Relaxed point defects in MgSnZnO4 (P4122)

Each is one defect in a periodic cell, named by the atoms that it adds and removes. Nearby atoms may have rearranged, and its site needn't be the most stable one. Unless it was free, the lattice is the bulk crystal's, which may come from another functional.

Zn in place of one O atom (Mg16O63Sn16Zn17, charge +2), loosely relaxed in r2SCAN:
112
Lattice="6.0982 6.0982 -8.6217 6.0982 -6.0982 -8.6217 -6.0982 6.0982 -8.6217" pbc="T T T"
Mg 4.649 6.1 -23.754
O 5.983 4.597 -23.625
O 4.536 3.22 -21.645
Mg 6.062 4.716 -21.563
O 4.432 6.109 -21.648
O 7.61 3.198 -21.493
O 2.85 4.597 -19.526
O 6.141 4.581 -19.5
Sn 7.49 3.064 -19.432
O 2.886 7.65 -19.393
O 8.948 1.525 -19.322
O 2.867 1.59 -19.339
Zn 4.549 4.571 -18.326
Mg 5.968 1.439 -17.472
O 1.492 0.095 -17.33
Sn 2.983 1.477 -17.253
Sn 9.102 1.461 -17.264
O 1.488 2.936 -17.342
O 7.571 2.9 -17.345
O 1.545 6.167 -17.326
Sn 3.053 7.516 -17.254
O 1.548 8.997 -17.314
O 4.509 0.105 -17.175
O 10.591 0.095 -17.174
O 4.545 2.888 -17.187
O 4.569 6.175 -17.198
Mg 0.005 7.505 -17.238
O 7.513 0.172 -17.068
Zn 1.462 10.684 -16.185
Zn 1.575 4.574 -16.139
Mg 4.409 -0.105 -15.165
O -0.122 1.541 -15.183
O 3.16 1.52 -15.182
O 9.213 1.563 -15.153
O -0.066 7.642 -15.171
O 3.198 7.605 -15.183
Sn 4.826 2.91 -15.057
Sn -1.418 3.089 -15.125
Mg 4.688 6.04 -15.12
Mg -1.395 6.11 -15.084
Sn -1.417 9.145 -15.108
O 9.273 -1.552 -15.027
O 5.958 -1.465 -15.04
O 3.264 4.455 -15.037
O 6.061 4.538 -15.001
O -0.058 4.566 -14.989
Zn 6.93 0.945 -14.881
Zn 1.492 1.53 -14.017
Zn 1.537 7.614 -14.023
Zn 8.755 1.641 -13.188
O 4.511 -0.062 -13.077
O 7.612 0.006 -13.068
O 4.527 -2.898 -13.025
Sn 9.105 -1.472 -12.965
Mg 6.031 -1.402 -12.956
O -1.658 3.095 -13.016
O 4.58 3.178 -12.991
Sn 3.067 4.637 -12.985
O -1.51 6.018 -13.007
O 4.558 6.018 -13.038
O 7.578 -2.872 -12.887
Sn 3.005 -1.431 -12.94
O 1.499 -0.065 -12.851
Sn -3.058 4.739 -12.913
Mg 0.019 4.68 -12.934
Mg 6.093 4.698 -12.934
O 1.555 5.998 -12.901
O 1.53 3.183 -12.849
O 7.675 3.232 -12.801
Zn 4.582 1.514 -11.859
Zn -1.577 7.641 -11.891
Zn 4.539 7.605 -11.885
Zn -1.381 1.493 -11.713
O 2.886 -1.552 -10.867
O 6.141 -1.486 -10.909
O 2.893 4.588 -10.867
O 6.146 4.607 -10.852
Mg 1.418 6.105 -10.874
Sn 7.465 -3.024 -10.796
Mg 1.44 -0.008 -10.763
Sn 1.469 3.063 -10.771
O -3.203 4.595 -10.834
O 0.083 4.563 -10.849
O 0.067 7.614 -10.797
O 6.124 -4.537 -10.709
Mg 7.48 0.007 -10.746
O 2.924 1.543 -10.693
O 6.184 1.547 -10.699
Sn 7.485 3.111 -10.729
O 0.145 1.533 -10.642
Zn 4.554 -1.499 -9.719
Zn -1.533 4.577 -9.7
Zn 4.546 4.581 -9.705
O 1.555 0.066 -8.695
O 1.558 2.895 -8.697
Mg 6.05 -4.677 -8.645
O 4.504 -3.177 -8.559
Mg 0.021 1.404 -8.602
Sn 3.069 1.411 -8.618
O -1.549 2.902 -8.554
O 4.561 2.908 -8.554
O 4.581 0.065 -8.534
Zn 1.544 -1.52 -7.54
Zn 1.508 4.482 -7.547
O -0.081 1.538 -6.557
O 3.2 1.549 -6.538
Sn -1.453 3.019 -6.467
O 3.21 -1.527 -6.37
O -2.985 4.484 -6.4
Zn 1.512 1.527 -5.41
O 1.519 -0.038 -4.225
Mg 1.385 0.039 -2.159

Zn in place of one O atom (Mg16O63Sn16Zn17, charge +4), loosely relaxed in r2SCAN:
112
Lattice="6.0982 6.0982 -8.6217 6.0982 -6.0982 -8.6217 -6.0982 6.0982 -8.6217" pbc="T T T"
Mg 4.7 6.109 -23.727
O 5.973 4.581 -23.637
O 4.564 3.187 -21.658
Mg 6.098 4.693 -21.582
O 4.482 6.061 -21.639
O 7.635 3.205 -21.495
Sn 3.078 4.585 -21.506
O 2.87 4.589 -19.471
O 6.15 4.563 -19.508
Sn 7.503 3.056 -19.437
O 2.877 7.669 -19.403
O 8.941 1.5 -19.311
O 2.88 1.584 -19.335
Zn 4.575 4.616 -18.349
Mg 6.008 1.447 -17.47
O 1.526 6.203 -17.354
O 1.5 0.086 -17.318
Sn 3.003 1.425 -17.282
Sn 9.134 1.477 -17.269
O 1.537 2.928 -17.307
O 7.572 2.868 -17.328
Sn 3.043 7.537 -17.264
O 1.538 9.012 -17.311
O 10.594 0.092 -17.153
O 4.552 6.175 -17.171
O 4.568 0.116 -17.134
O 4.583 2.883 -17.148
O 7.516 0.168 -16.917
Zn 1.442 4.637 -16.197
Zn 7.627 4.561 -16.171
Zn 1.465 10.672 -16.175
O -0.099 1.561 -15.169
O 3.249 1.556 -15.18
O -0.09 7.646 -15.191
O 3.191 7.653 -15.188
Mg 4.437 -0.117 -15.141
O 9.251 1.52 -15.124
Sn -1.425 3.095 -15.1
Sn 4.459 3.215 -15.138
Mg -1.422 6.119 -15.084
Mg 4.677 6.159 -15.086
Sn -1.439 9.146 -15.124
O 9.191 -1.505 -14.997
O 6.032 -1.429 -15.031
Zn 7.653 0.154 -14.951
O 5.986 4.5 -15.039
O -0.092 4.585 -14.98
O 3.099 4.673 -15.023
Zn 1.507 7.65 -14.054
Zn 1.485 1.532 -13.996
Zn 8.695 1.721 -13.166
O 4.559 -0.048 -13.1
O 4.512 3.201 -13.081
O 4.553 -2.886 -13.028
O 7.67 -0.017 -13.006
O -1.689 3.097 -13.011
O -1.533 6.025 -13.014
O 4.556 6.039 -13.034
Sn 3.033 -1.422 -12.931
Mg 6.047 -1.423 -12.912
O 1.527 -0.066 -12.869
O 1.531 3.215 -12.882
Mg -0.011 4.697 -12.935
Sn 3.021 4.732 -12.919
Mg 6.072 4.68 -12.944
O 1.503 6.051 -12.893
O 7.609 -2.867 -12.849
O 7.626 3.269 -12.8
Zn 4.583 1.531 -11.882
Zn -1.563 7.624 -11.891
Zn 4.563 7.624 -11.867
Zn -1.401 1.476 -11.738
O 2.9 -1.563 -10.864
O 6.156 -1.484 -10.883
O 6.114 4.615 -10.863
Mg 1.385 6.11 -10.901
Sn 7.472 -3.023 -10.76
Mg 1.439 -0.023 -10.78
Mg 7.477 0.029 -10.752
Sn 1.449 3.031 -10.821
O -3.22 4.619 -10.834
O 0.08 4.558 -10.844
O 2.859 4.595 -10.842
O 0.067 7.615 -10.775
O 6.125 -4.525 -10.677
O 0.131 1.505 -10.675
O 2.923 1.53 -10.731
O 6.171 1.57 -10.72
Sn 7.47 3.132 -10.721
Zn 4.56 -1.505 -9.711
Zn -1.546 4.571 -9.715
Zn 4.538 4.584 -9.697
O 1.537 2.798 -8.769
O 1.544 0.032 -8.711
Sn 3.07 1.367 -8.653
Mg 6.066 -4.677 -8.619
Mg 0.009 1.374 -8.628
Mg 6.09 1.426 -8.631
O -1.54 2.917 -8.554
O 4.521 2.912 -8.562
O 4.516 -3.173 -8.534
O 4.59 0.056 -8.535
Zn 1.474 4.247 -7.632
O -0.065 1.582 -6.565
O 3.177 1.567 -6.564
Sn -1.454 3.044 -6.474
O 3.173 -1.543 -6.372
O -2.963 4.507 -6.398
Zn 1.522 1.548 -5.396
Sn 3.015 -1.342 -4.295
O 1.482 -0.031 -4.241
Mg 1.354 0.043 -2.172

Zn in place of one O atom (Mg16O63Sn16Zn17, charge -2), loosely relaxed in r2SCAN:
112
Lattice="6.0982 6.0982 -8.6217 6.0982 -6.0982 -8.6217 -6.0982 6.0982 -8.6217" pbc="T T T"
Mg 4.646 6.081 -23.72
O 6.021 4.559 -23.611
O 4.535 3.172 -21.633
O 4.55 6.016 -21.629
O 7.673 3.19 -21.519
Mg 6.051 4.603 -21.518
Zn 4.54 7.624 -20.467
O 6.171 4.527 -19.466
O 2.898 4.571 -19.477
O 6.233 1.529 -19.392
Sn 7.567 3.059 -19.443
O 2.91 1.529 -19.281
O 9.03 1.551 -19.341
O 2.883 7.646 -19.334
Zn 4.581 4.565 -18.309
O 7.71 2.926 -17.368
Mg 6.142 1.444 -17.343
Sn 9.166 1.423 -17.261
O 1.436 2.959 -17.315
O 4.77 2.951 -17.29
O 1.512 6.178 -17.348
Sn 3.032 7.512 -17.252
O 1.531 8.992 -17.327
O 10.664 0.066 -17.164
Sn 3.093 1.294 -17.169
Mg 0.024 1.41 -17.231
O 4.563 6.187 -17.18
Zn 1.522 4.57 -16.157
Zn 7.624 4.568 -16.197
Mg 5.024 -0.105 -15.262
O 6.259 1.462 -15.297
O -0.201 1.527 -15.158
O 9.288 1.552 -15.181
Sn 4.817 3.044 -15.173
O -0.072 7.624 -15.178
O 3.185 7.66 -15.182
O 3.248 -1.526 -15.069
Sn -1.461 3.081 -15.115
Mg -1.424 6.111 -15.086
Mg 4.656 6.093 -15.095
Sn -1.413 9.141 -15.097
O 9.3 -1.552 -15.007
O -0.108 4.585 -15.001
O 6.078 4.62 -14.999
O 3.141 4.715 -15.019
Zn 3.038 1.459 -14.632
Zn 7.672 1.521 -13.996
Zn 1.543 7.606 -14.012
Zn 1.065 1.482 -13.684
O 4.604 -0.037 -13.131
O 4.54 -2.858 -13.023
Sn 3.026 -1.337 -13.001
O -1.565 3.194 -13.02
Sn 3.058 4.667 -12.966
O -1.553 6.041 -13.01
O 4.555 6.088 -13.03
Mg 6.1 -1.446 -12.922
Sn 9.135 -1.439 -12.925
O 7.629 -0.086 -12.851
O 7.645 3.2 -12.858
Mg -0.009 4.724 -12.926
Mg 6.078 4.738 -12.916
O 7.652 -2.924 -12.822
O 1.433 3.283 -12.794
O 4.625 3.356 -12.799
O 1.539 6.04 -12.848
O 1.393 -0.197 -12.695
Zn 4.54 1.602 -11.939
Zn -1.532 7.618 -11.799
O 2.945 -1.528 -10.895
O 6.169 -1.521 -10.885
O -3.194 4.535 -10.864
O 0.069 4.581 -10.862
O 6.19 4.598 -10.855
Mg 7.494 0.008 -10.788
Sn 1.421 3.076 -10.766
Sn 7.487 3.058 -10.781
O 2.891 4.579 -10.846
Mg 1.439 6.095 -10.804
O 6.163 -4.545 -10.711
Sn 7.533 -3.045 -10.717
Mg 1.389 -0.031 -10.733
O 0.06 1.543 -10.704
O 2.886 1.542 -10.707
O 6.145 1.533 -10.717
Zn 4.589 -1.531 -9.724
Zn -1.518 4.51 -9.743
Zn 4.579 4.598 -9.744
O -4.662 6.08 -8.801
O 1.583 6.156 -8.752
O 1.531 0.081 -8.705
O 1.544 2.893 -8.697
O 4.548 -3.183 -8.563
Mg -0.009 1.413 -8.622
Sn 3.058 1.421 -8.643
Mg 6.092 1.412 -8.637
O -1.54 2.873 -8.552
O 4.552 2.91 -8.554
O -1.333 6.064 -8.634
O 4.562 0.067 -8.543
Zn -4.58 4.607 -7.556
Zn 1.585 4.577 -7.591
O -0.073 1.51 -6.55
O 3.191 1.55 -6.557
Sn -1.422 3.024 -6.464
O 3.177 -1.52 -6.39
O 0.047 4.441 -6.368
Zn 1.518 1.532 -5.383
Sn 3.039 -1.418 -4.306
O 1.539 -0.057 -4.223
Zn -1.516 1.562 -3.255
Mg 1.41 0.023 -2.162

Zn in place of one O atom (Mg16O63Sn16Zn17, charge +3, atomic moments summing to 0.6 μB), loosely relaxed in r2SCAN:
112
Lattice="6.0982 6.0982 -8.6217 6.0982 -6.0982 -8.6217 -6.0982 6.0982 -8.6217" pbc="T T T"
Mg 4.659 6.096 -23.745
O 5.983 4.59 -23.628
O 4.554 3.203 -21.644
Mg 6.076 4.71 -21.57
O 4.445 6.093 -21.642
O 7.623 3.203 -21.49
O 2.856 4.595 -19.51
O 6.143 4.577 -19.502
Sn 7.49 3.062 -19.429
O 2.883 7.657 -19.398
O 8.938 1.511 -19.315
O 2.867 1.586 -19.342
Zn 4.551 4.603 -18.342
Mg 5.979 1.462 -17.455
O 1.491 0.087 -17.329
Sn 2.985 1.452 -17.273
Sn 9.118 1.472 -17.267
O 1.502 2.929 -17.334
O 7.569 2.885 -17.332
O 1.543 6.183 -17.334
Sn 3.051 7.53 -17.258
O 1.546 9.004 -17.311
O 4.533 0.116 -17.155
O 10.587 0.091 -17.169
O 4.542 2.9 -17.184
O 4.564 6.183 -17.186
Mg 0.002 7.512 -17.244
O 7.512 0.172 -16.954
Zn 1.519 4.595 -16.169
Zn 1.467 10.679 -16.179
O -0.12 1.544 -15.179
O 3.173 1.544 -15.188
O -0.072 7.642 -15.179
O 3.199 7.634 -15.185
Mg 4.419 -0.082 -15.143
O 9.224 1.532 -15.143
Sn -1.424 3.088 -15.113
Sn 4.642 3.055 -15.098
Mg -1.403 6.11 -15.084
Mg 4.683 6.103 -15.102
Sn -1.42 9.144 -15.109
O 9.254 -1.546 -15.017
O 6.01 -1.422 -15.034
Zn 7.247 0.494 -14.962
O 3.2 4.544 -15.032
O 6.029 4.528 -15.017
O -0.07 4.567 -14.989
Zn 1.48 1.529 -14.012
Zn 1.53 7.639 -14.041
Zn 8.728 1.673 -13.177
O 4.532 -0.052 -13.084
O 7.636 -0.015 -13.052
O 4.54 -2.889 -13.03
O -1.672 3.094 -13.014
O 4.548 3.19 -13.024
Sn 3.045 4.68 -12.955
O -1.518 6.018 -13.01
O 4.555 6.028 -13.036
O 7.591 -2.87 -12.875
Sn 9.14 -1.495 -12.94
Sn 3.017 -1.424 -12.938
Mg 6.032 -1.415 -12.926
O 1.511 -0.064 -12.857
O 1.531 3.195 -12.864
Mg 0.006 4.681 -12.939
Mg 6.085 4.686 -12.937
O 1.531 6.024 -12.911
O 7.657 3.247 -12.797
Zn 4.585 1.525 -11.867
Zn -1.572 7.629 -11.888
Zn 4.548 7.615 -11.879
Zn -1.388 1.487 -11.72
O 2.89 -1.559 -10.866
O 6.146 -1.484 -10.895
O 2.874 4.597 -10.854
O 6.131 4.607 -10.857
Mg 1.396 6.112 -10.907
Sn 7.467 -3.024 -10.786
Mg 1.44 -0.012 -10.767
Sn 1.461 3.052 -10.793
O -3.209 4.606 -10.833
O 0.083 4.563 -10.847
O 0.065 7.614 -10.777
O 6.121 -4.532 -10.698
Mg 7.48 0.015 -10.742
O 0.14 1.524 -10.653
O 2.925 1.54 -10.707
O 6.181 1.555 -10.707
Sn 7.48 3.12 -10.724
Zn 4.555 -1.502 -9.715
Zn -1.538 4.582 -9.706
Zn 4.543 4.579 -9.702
O 1.552 0.051 -8.699
O 1.553 2.852 -8.727
Mg 6.054 -4.68 -8.635
Mg 0.02 1.394 -8.611
Sn 3.073 1.387 -8.633
O -1.542 2.917 -8.551
O 4.546 2.908 -8.555
O 4.508 -3.175 -8.548
O 4.589 0.058 -8.535
Zn 1.537 4.351 -7.574
Zn 1.541 -1.527 -7.538
O -0.07 1.571 -6.557
O 3.195 1.554 -6.549
Sn -1.451 3.044 -6.472
O 3.196 -1.538 -6.369
O -2.966 4.506 -6.401
Zn 1.524 1.534 -5.402
Sn 3.031 -1.352 -4.291
O 1.502 -0.038 -4.234
Mg 1.367 0.039 -2.168

Zn in place of one Sn atom (Mg16O64Sn15Zn17, charge -2), relaxed in r2SCAN:
112
Lattice="6.0982 6.0982 -8.6217 6.0982 -6.0982 -8.6217 -6.0982 6.0982 -8.6217" pbc="T T T"
Mg 4.681 6.102 -23.712
O 6.02 4.562 -23.622
O 4.56 3.2 -21.635
Mg 6.1 4.691 -21.556
O 4.561 6.025 -21.64
O 7.645 3.197 -21.476
Zn 4.572 7.623 -20.485
O 2.924 4.587 -19.48
O 6.184 4.574 -19.488
O 2.889 1.539 -19.379
Sn 7.524 3.05 -19.397
O 6.192 1.533 -19.347
O 9.012 1.547 -19.326
Sn 1.482 3.023 -19.336
O 2.906 7.641 -19.325
Zn 4.58 4.53 -18.288
O 7.637 0.08 -17.334
Mg 6.017 1.408 -17.271
O 1.484 2.933 -17.31
O 7.654 2.912 -17.328
O 1.531 6.181 -17.325
O 1.541 8.991 -17.323
O 10.659 0.081 -17.155
Zn 3.05 1.344 -17.245
Mg 0.083 1.409 -17.219
Sn 9.148 1.431 -17.245
O 4.613 2.932 -17.18
O 4.568 6.179 -17.165
Mg 0.005 7.515 -17.245
Sn 3.05 7.521 -17.245
O 4.6 0.037 -17.147
Zn 1.519 4.532 -16.203
Zn 7.586 4.565 -16.159
O 6.025 1.535 -15.172
O 9.285 1.548 -15.164
Sn 4.618 3.023 -15.154
O -0.076 7.634 -15.168
O 3.194 7.641 -15.165
Mg 4.633 0.022 -15.143
O -0.092 1.534 -15.143
O 3.211 1.539 -15.111
Sn -1.426 3.051 -15.092
Mg -1.418 6.101 -15.085
Mg 4.681 6.09 -15.091
Sn -1.425 9.152 -15.083
O 3.183 -1.566 -14.998
O 6.022 -1.539 -14.993
O 9.286 -1.543 -15.013
O -0.084 4.574 -15.003
O 3.176 4.586 -15.011
O 6.001 4.554 -15.005
Zn 1.571 1.527 -14.066
Zn 7.59 1.527 -14.02
Zn 1.529 7.623 -14.005
O 4.553 -2.907 -13.013
O 4.573 -0.083 -13.003
O -1.545 3.197 -13.013
O 4.554 3.208 -13.023
O -1.534 6.03 -13.017
O 4.563 6.031 -13.016
Sn 3.053 -1.418 -12.934
Mg 6.105 -1.424 -12.923
Sn 9.144 -1.428 -12.927
O 1.536 -0.068 -12.851
O 7.637 -0.067 -12.853
O 1.54 3.201 -12.854
O 7.645 3.191 -12.856
Mg 0 4.691 -12.935
Sn 3.056 4.671 -12.943
Mg 6.093 4.674 -12.946
O 1.54 6.025 -12.85
O 7.644 -2.891 -12.846
Zn 4.582 1.541 -11.892
Zn -1.569 7.626 -11.803
O 2.913 -1.539 -10.854
O 6.197 -1.544 -10.864
O -3.182 4.532 -10.87
O 0.08 4.562 -10.868
O 2.912 4.555 -10.856
O 6.176 4.56 -10.876
Mg 1.419 0.003 -10.784
Mg 7.517 -0.008 -10.778
Sn 1.425 3.053 -10.783
Sn 7.526 3.054 -10.777
Mg 1.419 6.102 -10.778
O 6.173 -4.564 -10.697
O 0.077 1.535 -10.7
O 2.908 1.548 -10.699
O 6.172 1.535 -10.703
Zn 4.612 -1.534 -9.709
Zn -1.527 4.631 -9.671
Zn 4.599 4.596 -9.701
O 1.534 0.077 -8.704
O 1.544 2.906 -8.703
O -4.599 6.136 -8.721
Mg -0.004 1.417 -8.623
Sn 3.049 1.427 -8.622
O 4.544 -3.186 -8.539
O 4.565 0.077 -8.543
O -1.54 2.893 -8.546
O 4.556 2.906 -8.543
Zn -4.569 4.631 -7.576
Zn 1.501 4.595 -7.546
O -0.072 1.535 -6.544
O 3.191 1.548 -6.546
Sn -1.426 3.054 -6.47
O 3.186 -1.539 -6.393
Zn 1.518 1.54 -5.353
Sn 3.047 -1.418 -4.312
O 1.527 -0.084 -4.242
Zn -1.49 1.526 -3.227
Mg 1.467 0.022 -2.103

Zn in place of one Sn atom (Mg16O64Sn15Zn17, charge -1, atomic moments summing to 0.9 μB), loosely relaxed in r2SCAN:
112
Lattice="6.0982 6.0982 -8.6217 6.0982 -6.0982 -8.6217 -6.0982 6.0982 -8.6217" pbc="T T T"
Mg 4.686 6.104 -23.714
O 6.031 4.569 -23.639
O 4.563 3.206 -21.643
Mg 6.101 4.69 -21.557
O 4.564 6.027 -21.645
O 7.643 3.196 -21.473
Zn 4.573 7.622 -20.485
O 2.922 4.579 -19.488
O 6.176 4.565 -19.479
O 2.903 1.541 -19.373
Sn 7.524 3.046 -19.396
O 6.18 1.533 -19.335
O 9.012 1.544 -19.322
O 2.905 7.643 -19.322
Zn 4.57 4.532 -18.303
O 1.578 0.066 -17.322
O 7.618 0.084 -17.327
Mg 6.026 1.426 -17.267
O 1.547 2.898 -17.312
O 7.64 2.906 -17.325
O 1.535 6.169 -17.325
O 1.549 9.002 -17.323
O 4.523 0.065 -17.166
O 10.678 0.085 -17.162
Mg 0.074 1.427 -17.223
Zn 3.05 1.436 -17.245
Sn 9.147 1.429 -17.246
O 4.551 2.897 -17.179
O 4.565 6.168 -17.166
Mg 0.007 7.511 -17.246
Sn 3.051 7.515 -17.244
Zn 1.529 4.533 -16.189
Zn 7.591 4.567 -16.162
O -0.081 1.534 -15.155
O 6.009 1.529 -15.184
O 9.285 1.544 -15.169
O -0.07 7.636 -15.172
O 3.194 7.642 -15.167
Mg 4.612 0.03 -15.112
O 3.196 1.541 -15.116
Sn -1.425 3.048 -15.093
Sn 4.612 3.02 -15.121
Mg -1.411 6.1 -15.091
Mg 4.678 6.089 -15.089
Sn -1.419 9.155 -15.089
O 3.188 -1.56 -14.993
O 6.004 -1.519 -15.022
O 9.291 -1.538 -15.022
O 5.993 4.541 -15.013
O -0.076 4.566 -15.011
O 3.177 4.578 -15.003
Zn 1.56 1.527 -14.038
Zn 7.587 1.527 -14.027
Zn 1.528 7.623 -14.004
O 4.559 -2.904 -13.01
O 4.57 -0.084 -13
O -1.543 3.196 -13.016
O 4.554 3.205 -13.006
O -1.533 6.024 -13.024
O 4.565 6.031 -13.01
O 7.643 -2.893 -12.863
Sn 3.053 -1.424 -12.922
Mg 6.106 -1.419 -12.931
Sn 9.145 -1.422 -12.939
O 7.634 -0.066 -12.86
O 7.639 3.194 -12.859
Mg -0.001 4.69 -12.933
Sn 3.053 4.677 -12.93
Mg 6.093 4.679 -12.938
O 1.535 -0.074 -12.844
O 1.538 3.206 -12.847
O 1.536 6.028 -12.845
Zn 4.576 1.53 -11.873
Zn -1.56 7.625 -11.83
O 6.204 -1.557 -10.857
O -3.186 4.538 -10.875
O 0.069 4.569 -10.852
O 2.911 -1.544 -10.846
Mg 1.413 0.001 -10.777
Mg 7.519 -0.009 -10.78
Sn 1.421 3.056 -10.778
Sn 7.524 3.052 -10.783
O 2.907 4.56 -10.846
O 6.194 4.58 -10.846
Mg 1.414 6.104 -10.776
O 6.189 -4.569 -10.685
Sn 7.586 -3.079 -10.748
O 0.072 1.537 -10.696
O 2.902 1.548 -10.698
O 6.175 1.533 -10.7
Zn 4.608 -1.532 -9.706
Zn -1.549 4.605 -9.698
Zn 4.59 4.587 -9.697
O 1.532 0.075 -8.701
O 1.541 2.904 -8.7
Mg -0.006 1.413 -8.622
Sn 3.05 1.423 -8.623
O 4.557 -3.193 -8.543
O 4.568 0.075 -8.546
O -1.547 2.904 -8.545
O 4.558 2.904 -8.546
Zn -4.546 4.604 -7.549
Zn 1.51 4.586 -7.549
O -0.075 1.533 -6.546
O 3.198 1.548 -6.548
Sn -1.425 3.051 -6.464
O 3.189 -1.543 -6.401
Zn 1.524 1.53 -5.373
Sn 3.047 -1.424 -4.325
O 1.53 -0.084 -4.247
Zn -1.487 1.527 -3.221
Mg 1.488 0.03 -2.135

Sn in place of one O atom (Mg16O63Sn17Zn16, charge +2), loosely relaxed in r2SCAN:
112
Lattice="6.0982 6.0982 -8.6217 6.0982 -6.0982 -8.6217 -6.0982 6.0982 -8.6217" pbc="T T T"
Mg 4.654 6.105 -23.754
O 5.981 4.604 -23.621
O 4.554 3.215 -21.634
Mg 6.072 4.728 -21.566
O 4.426 6.127 -21.63
O 7.612 3.215 -21.501
O 2.856 4.551 -19.484
O 6.149 4.599 -19.504
O 2.845 1.561 -19.356
O 8.955 1.557 -19.358
Sn 7.487 3.073 -19.445
O 2.909 7.658 -19.377
Zn 4.545 4.59 -18.332
Mg 5.92 1.482 -17.536
O 7.536 0.138 -17.281
Sn 2.961 1.479 -17.269
Sn 9.131 1.467 -17.316
O 1.455 2.927 -17.344
O 4.482 2.907 -17.282
O 7.563 2.881 -17.344
O 1.549 6.176 -17.316
O 1.544 9.001 -17.316
O 4.511 0.114 -17.167
O 10.593 0.082 -17.182
O 4.574 6.193 -17.197
Mg 0.01 7.511 -17.23
Sn 3.055 7.53 -17.249
Zn 1.575 4.571 -16.153
Zn 1.449 10.685 -16.196
Mg 4.287 -0.068 -15.168
O -0.119 1.534 -15.194
O 3.041 1.505 -15.217
O 9.302 1.588 -15.176
O 3.195 7.618 -15.179
O -0.068 7.651 -15.165
Sn 4.787 2.947 -15.089
Sn -1.393 3.098 -15.142
Mg -1.392 6.114 -15.078
Mg 4.686 6.066 -15.114
Sn -1.419 9.153 -15.1
O 9.266 -1.54 -14.996
O 5.965 -1.433 -15.041
O 3.252 4.479 -15.042
O -0.047 4.576 -14.99
O 6.059 4.6 -15.003
Sn 7.012 0.735 -14.885
Zn 1.468 1.539 -14.014
Zn 1.535 7.62 -14.015
O 4.533 -0.052 -13.095
Zn 8.86 1.614 -13.125
O 4.527 -2.882 -13.025
O -1.642 3.092 -13.021
O 4.554 3.211 -12.959
Sn 3.06 4.655 -12.979
O -1.519 6.01 -13.01
O 4.55 6.034 -13.044
O 7.578 -2.887 -12.879
Sn 9.129 -1.501 -12.913
Sn 3.006 -1.421 -12.933
Mg 6.019 -1.443 -12.895
Mg 0.016 4.681 -12.928
Mg 6.076 4.693 -12.948
O 1.547 6.006 -12.894
O 1.506 -0.055 -12.84
O 7.655 -0.045 -12.809
O 1.521 3.19 -12.847
O 7.688 3.185 -12.817
Zn 4.582 1.542 -11.861
Zn -1.594 7.627 -11.892
Zn 4.542 7.608 -11.898
Zn -1.347 1.514 -11.678
O 2.888 -1.542 -10.865
O 6.131 -1.51 -10.878
O 0.073 4.555 -10.853
O 2.889 4.595 -10.862
O 6.147 4.591 -10.866
Mg 1.41 6.107 -10.858
Sn 7.453 -3.047 -10.788
Mg 1.452 -0.003 -10.754
Sn 1.477 3.072 -10.775
O -3.208 4.579 -10.85
O 0.064 7.631 -10.839
O 6.114 -4.558 -10.715
Mg 7.48 -0.013 -10.719
O 2.932 1.547 -10.69
O 6.179 1.539 -10.687
Sn 7.484 3.094 -10.738
O 0.169 1.534 -10.622
Zn 4.551 -1.497 -9.709
Zn -1.541 4.582 -9.708
Zn 4.549 4.574 -9.721
O 1.564 0.065 -8.692
O 1.566 2.886 -8.7
O -4.613 6.174 -8.733
Mg 6.052 -4.695 -8.649
O 4.517 -3.174 -8.58
Mg 0.03 1.406 -8.591
Sn 3.077 1.406 -8.618
O -1.546 2.919 -8.55
O 4.59 0.066 -8.526
O 4.557 2.914 -8.546
Zn 1.561 4.465 -7.607
Zn 1.53 -1.516 -7.532
O -0.078 1.563 -6.552
O 3.201 1.555 -6.534
Sn -1.463 3.03 -6.47
O 3.219 -1.531 -6.383
O -3.006 4.477 -6.393
Zn 1.511 1.51 -5.402
Sn 3.038 -1.38 -4.307
O 1.517 -0.061 -4.231
Mg 1.38 0.022 -2.172
